Relaxed surfaces of ZnBe3Se4 (I-42m)

Miller indices refer to the conventional cell with roughly a = 5.3 Å, c = 10.6 Å. A slab's termination, or an adsorbate's site, needn't be the most stable one. Unless it was free, the lattice is the bulk crystal's, which may come from another functional.

A (110) slab (9 Be, 12 Se and 3 Zn atoms), relaxed in r2SCAN+rVV10 with the first 8 atoms held:
24
Lattice="6.4453 0 0 -2.1233 6.0855 0 0 0 23.3847" pbc="T T F"
Se 3.284 2.245 10.702
Be 3.223 0 10.817
Be -1.062 3.043 10.817
Se -1 5.288 10.931
Be 0 0 12.683
Se -0.109 2.226 12.683
Zn 2.161 3.043 12.683
Se 2.185 5.455 12.683
Se -0.994 5.284 6.817
Se 3.217 2.292 7.04
Be 2.938 0.175 7.513
Be 5.125 3.254 7.513
Be 2.182 3.028 8.879
Zn -2.071 6.048 8.858
Se 0.038 2.385 8.97
Se 2.083 5.264 8.97
Se -0.982 5.275 14.422
Be -1.044 3.036 14.599
Be 1.112 6.071 14.599
Se 3.287 2.243 14.694
Zn 6.162 0.201 16.017
Be 1.866 3.252 15.971
Se -0.049 2.482 16.512
Se 1.962 5.314 16.512

A (102) slab (18 Be, 24 Se and 6 Zn atoms), relaxed in r2SCAN+rVV10:
48
Lattice="5.2779 0 0 0 14.8957 0 0 0 23.4543" pbc="T T F"
Se 1.513 7.453 6.814
Se 1.187 3.858 6.93
Se 1.31 11.11 7.044
Se 1.258 14.71 6.965
Zn 2.333 1.857 7.454
Be 2.352 5.586 7.499
Be 2.368 9.301 7.515
Be 2.346 12.94 7.548
Zn 0.111 7.428 8.794
Se 4.091 13 8.84
Be 0.082 14.848 8.848
Be 0.085 3.696 8.863
Be 0.056 11.134 8.886
Se 4.126 1.817 9.019
Se 3.969 5.466 8.954
Se 3.953 9.373 8.969
Se 1.476 3.696 10.671
Se 1.296 0.062 10.765
Be 2.72 1.814 10.807
Be 2.712 5.558 10.815
Be 2.699 9.261 10.845
Se 1.298 11.026 10.795
Zn 2.704 12.994 10.838
Se 1.448 7.395 10.854
Zn 0.065 3.674 12.616
Be 0.06 7.407 12.609
Se 4.087 9.273 12.6
Be 0.073 11.11 12.639
Be 0.081 14.853 12.647
Se 3.935 1.71 12.69
Se 3.937 5.642 12.66
Se 4.115 12.972 12.783
Se 1.487 14.851 14.436
Se 1.314 7.295 14.486
Se 1.33 11.202 14.501
Be 2.721 1.819 14.606
Se 1.453 3.667 14.614
Be 2.695 5.534 14.569
Be 2.724 12.972 14.592
Zn 2.75 9.24 14.66
Be 4.985 3.728 15.906
Be 5.007 7.367 15.939
Be 4.991 11.082 15.955
Zn 4.972 14.81 16
Se 3.949 5.558 16.41
Se 3.897 1.958 16.489
Se 3.826 12.809 16.524
Se 4.152 9.215 16.64
